Relaxed structures from a DFT study of these cases:
- an inhibitor layer of methoxytrimethylsilane (bound by SiMe3(OMe) → SiC4H11O* + ½ H2) on bare TiN(100)
- a full inhibitor layer of methoxytrimethylsilane (bound by SiMe3(OMe) → SiC4H11O* + ½ H2) on bare TiN(100)

They can include metastable forms and reference structures, such as a clean host or a free molecule. Learned potentials proposed many of the starting structures, and made any amorphous part.

A slab (C12H33N80O3Si3Ti80), relaxed in r2SCAN+rVV10 with the first 80 atoms held:
211
Lattice="13.3585 0 0 0 13.3585 0 0 0 25" pbc="T T F"
N 0 0 6
N 6.679 0 6
Ti 4.676 0.668 6
Ti 11.355 0.668 6
N 2.672 1.336 6
N 9.351 1.336 6
Ti 0.668 2.004 6
Ti 7.347 2.004 6
N 5.343 2.672 6
N 12.023 2.672 6
Ti 3.34 3.34 6
Ti 10.019 3.34 6
N 1.336 4.008 6
N 8.015 4.008 6
Ti 6.011 4.676 6
Ti 12.691 4.676 6
N 4.008 5.343 6
N 10.687 5.343 6
Ti 2.004 6.011 6
Ti 8.683 6.011 6
N 0 6.679 6
N 6.679 6.679 6
Ti 4.676 7.347 6
Ti 11.355 7.347 6
N 2.672 8.015 6
N 9.351 8.015 6
Ti 0.668 8.683 6
Ti 7.347 8.683 6
N 5.343 9.351 6
N 12.023 9.351 6
Ti 3.34 10.019 6
Ti 10.019 10.019 6
N 1.336 10.687 6
N 8.015 10.687 6
Ti 6.011 11.355 6
Ti 12.691 11.355 6
N 4.008 12.023 6
N 10.687 12.023 6
Ti 2.004 12.691 6
Ti 8.683 12.691 6
Ti 0 0 8.112
Ti 6.679 0 8.112
N 4.676 0.668 8.112
N 11.355 0.668 8.112
Ti 2.672 1.336 8.112
Ti 9.351 1.336 8.112
N 0.668 2.004 8.112
N 7.347 2.004 8.112
Ti 5.343 2.672 8.112
Ti 12.023 2.672 8.112
N 3.34 3.34 8.112
N 10.019 3.34 8.112
Ti 1.336 4.008 8.112
Ti 8.015 4.008 8.112
N 6.011 4.676 8.112
N 12.691 4.676 8.112
Ti 4.008 5.343 8.112
Ti 10.687 5.343 8.112
N 2.004 6.011 8.112
N 8.683 6.011 8.112
Ti 0 6.679 8.112
Ti 6.679 6.679 8.112
N 4.676 7.347 8.112
N 11.355 7.347 8.112
Ti 2.672 8.015 8.112
Ti 9.351 8.015 8.112
N 0.668 8.683 8.112
N 7.347 8.683 8.112
Ti 5.343 9.351 8.112
Ti 12.023 9.351 8.112
N 3.34 10.019 8.112
N 10.019 10.019 8.112
Ti 1.336 10.687 8.112
Ti 8.015 10.687 8.112
N 6.011 11.355 8.112
N 12.691 11.355 8.112
Ti 4.008 12.023 8.112
Ti 10.687 12.023 8.112
N 2.004 12.691 8.112
N 8.683 12.691 8.112
N 0.005 0.001 10.24
N 6.676 0.003 10.241
Ti 4.644 0.643 10.232
Ti 11.344 0.667 10.217
N 9.35 1.343 10.239
Ti 0.688 1.997 10.23
Ti 7.348 2.005 10.225
N 5.346 2.67 10.242
N 12.029 2.674 10.24
Ti 3.353 3.353 10.23
Ti 10.03 3.366 10.219
N 1.333 4.006 10.239
N 8.009 4.011 10.244
Ti 5.993 4.709 10.231
Ti 12.672 4.702 10.23
N 4.005 5.341 10.248
N 10.684 5.343 10.248
Ti 2.019 5.999 10.234
Ti 8.697 6.005 10.234
Ti 4.672 7.318 10.232
Ti 11.354 7.315 10.232
N 2.672 8.019 10.237
N 9.351 8.015 10.236
Ti 0.657 8.66 10.226
Ti 7.335 8.667 10.228
N 5.339 9.347 10.241
N 12.022 9.344 10.239
Ti 3.347 10.047 10.224
Ti 10.024 10.018 10.22
N 1.334 10.684 10.239
N 8.008 10.683 10.239
Ti 5.987 11.369 10.223
Ti 12.692 11.361 10.22
N 4.007 12.022 10.248
N 10.688 12.021 10.238
Ti 2.035 12.694 10.226
Ti 8.687 12.686 10.216
N 2.674 1.343 10.253
N 0.006 6.675 10.253
N 6.685 6.681 10.253
Ti 13.351 0 12.227
Ti 9.348 1.331 12.227
Ti 5.348 2.675 12.227
Ti 12.02 2.668 12.224
Ti 1.341 4.005 12.225
Ti 8.024 4.007 12.232
Ti 2.663 8.012 12.22
Ti 9.346 8.018 12.224
Ti 5.342 9.365 12.227
Ti 12.022 9.359 12.226
Ti 1.334 10.687 12.225
Ti 8.02 10.688 12.223
Ti 10.685 12.023 12.231
Ti 6.683 13.357 12.23
Ti 2.666 1.323 12.337
N 3.343 3.336 12.34
N 6.024 4.663 12.348
N 12.701 4.658 12.345
Ti 6.669 6.684 12.334
Ti 13.346 6.681 12.334
N 1.985 12.683 12.35
N 4.69 0.676 12.354
N 11.352 0.667 12.387
N 0.656 2.003 12.374
N 7.35 2.004 12.391
N 10.016 3.325 12.356
N 2.004 6.009 12.356
N 8.684 6.01 12.355
N 4.667 7.364 12.35
N 11.347 7.362 12.355
N 0.667 8.694 12.37
N 7.347 8.698 12.37
N 3.332 10.008 12.358
N 10.017 10.02 12.39
N 6.023 11.355 12.364
N 12.688 11.356 12.39
N 8.683 12.69 12.387
Ti 4.017 5.35 12.462
Ti 10.695 5.344 12.462
Ti 4.005 12.031 12.464
O 2.682 1.328 14.549
H 2.169 3.323 14.604
O 6.673 6.702 14.565
O 13.348 6.686 14.567
H 8.678 7.117 14.644
C 4.162 5.286 14.67
C 10.843 5.252 14.668
H 1.99 7.122 14.653
C 3.934 12.056 14.667
H 4.104 8.621 14.846
H 11.193 4.234 14.884
H 4.511 4.269 14.898
H 10.775 8.575 14.874
H 5.831 1.343 14.976
H 3.169 11.324 14.954
H 4.901 11.655 15.002
H 9.832 5.325 15.091
H 3.157 5.374 15.101
H 0.917 8.471 15.12
H 7.62 8.473 15.129
C 2.03 2.42 15.203
C 1.073 7.391 15.181
C 7.767 7.391 15.178
H 0.965 2.204 15.32
Si 3.646 0.276 15.518
Si 11.93 6.439 15.512
Si 5.251 6.478 15.506
C 11.188 8.139 15.788
C 4.512 8.182 15.762
C 5.214 1.236 15.874
H 2.474 2.614 16.181
H 1.185 7.091 16.224
H 7.882 7.079 16.218
H 11.934 8.836 16.181
H 5.255 8.884 16.156
H 5.004 2.24 16.253
H 3.701 8.142 16.495
H 10.381 8.092 16.526
H 5.819 0.722 16.627
H 1.668 13.044 16.891
H 13.24 4.977 17.042
C 2.671 0.065 17.109
H 6.524 5.009 17.059
C 12.551 5.817 17.173
C 5.853 5.865 17.177
H 2.566 0.967 17.715
H 11.695 5.442 17.739
H 4.986 5.514 17.744
H 3.171 12.671 17.723
H 6.358 6.614 17.789
H 13.045 6.569 17.791
